Relaxed surfaces of MoO3 (P63/m)

Miller indices refer to the conventional cell with roughly a = 10.6 Å, c = 3.7 Å. A slab's termination, or an adsorbate's site, needn't be the most stable one. Unless it was free, the lattice is the bulk crystal's, which may come from another functional.

A (10-11) slab (18 Mo and 54 O atoms), relaxed in r2SCAN:
72
Lattice="10.7457 0 0 5.3729 10.0118 0 0 0 24.6579" pbc="T T F"
O 13.978 7.158 6.613
O 6.819 0.665 7.178
O 8.241 4.952 7.486
O 5.519 6.316 7.585
O 7.872 7.563 7.761
O 4.796 2.213 7.918
Mo 3.697 6.538 8.088
Mo 7.077 5.694 8.429
O 9.558 9.688 8.408
O 3.693 4.692 8.522
Mo 5.899 0.447 8.557
O 12.562 6.429 8.665
Mo 8.234 8.595 9.133
O 6.263 4.342 9.151
O 6.906 9.61 9.162
Mo 4.365 3.153 9.328
O 12.024 9.095 9.297
O 14.71 7.688 9.495
O 10.049 7.33 9.663
O 2.971 2.392 9.865
O 7.465 6.752 10.031
O 5.888 1.69 10.053
Mo 11.672 6.942 10.148
O 9.319 0.081 10.785
O 11.539 5.52 11.024
O 4.949 3.663 11.211
O 8.442 8.722 11.175
Mo 14.777 8.503 11.279
O 12.647 8.002 11.48
O 7.835 2.92 11.587
O 5.695 8.241 11.611
Mo 6.401 2.139 11.939
O 3.85 6.172 12.007
Mo 7.655 6.846 12.03
O 4.291 1.119 12.194
O 9.086 6.025 12.259
O 1.66 0.783 12.399
O 6.455 5.689 12.464
Mo 8.464 9.975 12.628
O 6.896 0.636 12.651
Mo 4.345 4.669 12.719
O 10.424 8.58 13.047
O 2.911 3.888 13.071
O 14.217 8.818 13.178
O 5.797 3.146 13.447
Mo 12.088 8.318 13.379
O 7.677 8.098 13.483
O 9.952 1.289 13.634
O 12.173 6.728 13.873
Mo 15.192 9.878 14.51
O 3.28 0.057 14.627
O 4.858 5.119 14.605
O 7.775 4.417 14.793
O 6.07 9.491 14.995
O 12.154 9.133 15.163
Mo 6.381 3.656 15.33
O 14.84 7.726 15.361
O 4.483 2.467 15.507
O 9.213 7.21 15.496
Mo 7.884 8.226 15.525
O 8.93 0.38 15.993
O 7.052 2.117 16.136
Mo 4.847 6.362 16.101
Mo 3.669 1.114 16.229
O 6.561 7.133 16.25
Mo 7.048 0.271 16.57
O 5.949 4.596 16.739
O 8.246 9.258 16.897
O 5.227 0.493 17.073
O 2.505 1.857 17.171
O 3.927 6.144 17.48
O 12.887 9.663 18.045

A (12-31) slab (30 Mo and 90 O atoms), relaxed in r2SCAN:
120
Lattice="11.3624 0 0 -2.6814 12.76 0 0 0 27.8439" pbc="T T F"
O 7.141 0.818 7.317
O 2.058 10.768 7.416
O 6.803 10.688 7.696
O -0.175 12.241 7.913
O -0.694 6.664 8.04
O 5.813 8.16 7.963
O -0.423 9.381 8.077
Mo 0.638 10.821 8.329
O 2.803 7.893 8.514
O 5.821 2.943 8.562
O 8.502 8.719 8.588
O 4.861 5.794 8.675
Mo 6.816 9.405 8.757
Mo 7 0.976 8.97
Mo -1.235 7.818 9.112
Mo 4.276 7.596 9.261
Mo 5.582 4.357 9.541
O 5.091 12.333 9.603
O 8.086 2.294 9.7
O 5.261 0.563 9.766
O 4.93 9.512 9.756
O 1.095 10.939 10.249
O 11.008 0.127 10.278
O 10.323 3.709 10.348
O 7.268 4.815 10.296
O 9.25 6.837 10.285
O 0.038 8.42 10.425
O 6.739 7.591 10.486
O 7.104 10.392 10.51
O 4.503 3.925 10.744
O 2.847 0.733 10.917
O 3.909 7.219 10.859
Mo 8.901 3.277 11.1
Mo 1.566 12.616 11.102
O -1.538 10.872 11.194
Mo 5.067 10.631 11.331
Mo 8.293 11.649 11.398
Mo 7.454 6.413 11.541
O 3.481 11.322 11.468
Mo 0.441 9.504 11.866
O 9.344 2.032 12.198
O 6.694 2.905 12.248
O 6.231 12.004 12.167
O 8.774 4.821 12.312
O 1.903 8.872 12.354
O 6.155 5.986 12.507
O 5.114 9.482 12.536
O 0.838 11.378 12.646
O 4.994 0.637 12.67
O -0.113 5.972 12.758
O 0.846 2.563 12.894
O 8.582 7.269 12.865
O -0.688 9.009 13.077
O 8.44 12.751 13.057
O 8.102 10.059 13.179
O 4.294 3.22 13.402
Mo 5.681 2.299 13.498
Mo 9.922 5.595 13.7
Mo 9.045 0.251 13.835
O 2.443 0.696 13.918
O 7.438 0.878 13.926
Mo 0.835 1.324 14.009
Mo 8.64 8.74 14.144
Mo 1.518 12.036 14.346
O 2.906 11.115 14.442
O 10.46 4.276 14.665
O 10.121 1.584 14.787
O 7.888 5.326 14.767
O 6.354 11.772 14.949
O -1.383 7.065 14.979
O 7.312 8.362 15.086
O 4.887 0.938 15.174
O 6.362 2.957 15.198
O 2.085 4.852 15.307
O 1.044 8.348 15.337
O 5.297 5.463 15.49
O -1.575 9.513 15.532
O 0.505 11.429 15.596
O -2.144 12.303 15.646
O 0.968 2.331 15.677
Mo 6.759 4.831 15.978
Mo -0.254 7.922 16.303
Mo 10.269 2.685 16.446
O 3.718 3.013 16.376
Mo 2.132 3.703 16.512
O 8.737 3.463 16.65
Mo 5.633 1.718 16.742
Mo -1.701 11.058 16.744
O 7.034 0.841 16.927
O 3.29 7.115 16.985
O 2.697 10.41 17.1
O 0.095 3.942 17.334
O 7.162 5.915 17.418
O 0.461 6.744 17.358
O -0.069 9.52 17.548
O 8.238 10.626 17.496
O 10.235 1.448 17.566
O 6.104 3.396 17.595
O 9.312 7.497 17.559
O 4.62 1.012 18.078
O 2.27 4.823 18.088
O -0.887 12.041 18.144
O 2.108 2.002 18.241
Mo 1.618 9.978 18.303
Mo 2.924 6.739 18.583
Mo 8.434 6.517 18.732
Mo 2.881 0.599 18.874
Mo 0.383 4.93 19.087
O 2.338 8.541 19.169
O 10.06 5.615 19.256
O 4.396 6.442 19.33
O 1.379 11.392 19.282
Mo 6.561 3.514 19.515
O 7.622 4.954 19.767
O 7.893 7.671 19.804
O 7.374 2.093 19.931
O 1.387 6.175 19.881
O 0.397 3.647 20.148
O 5.141 3.567 20.428
O 2.74 0.757 20.526
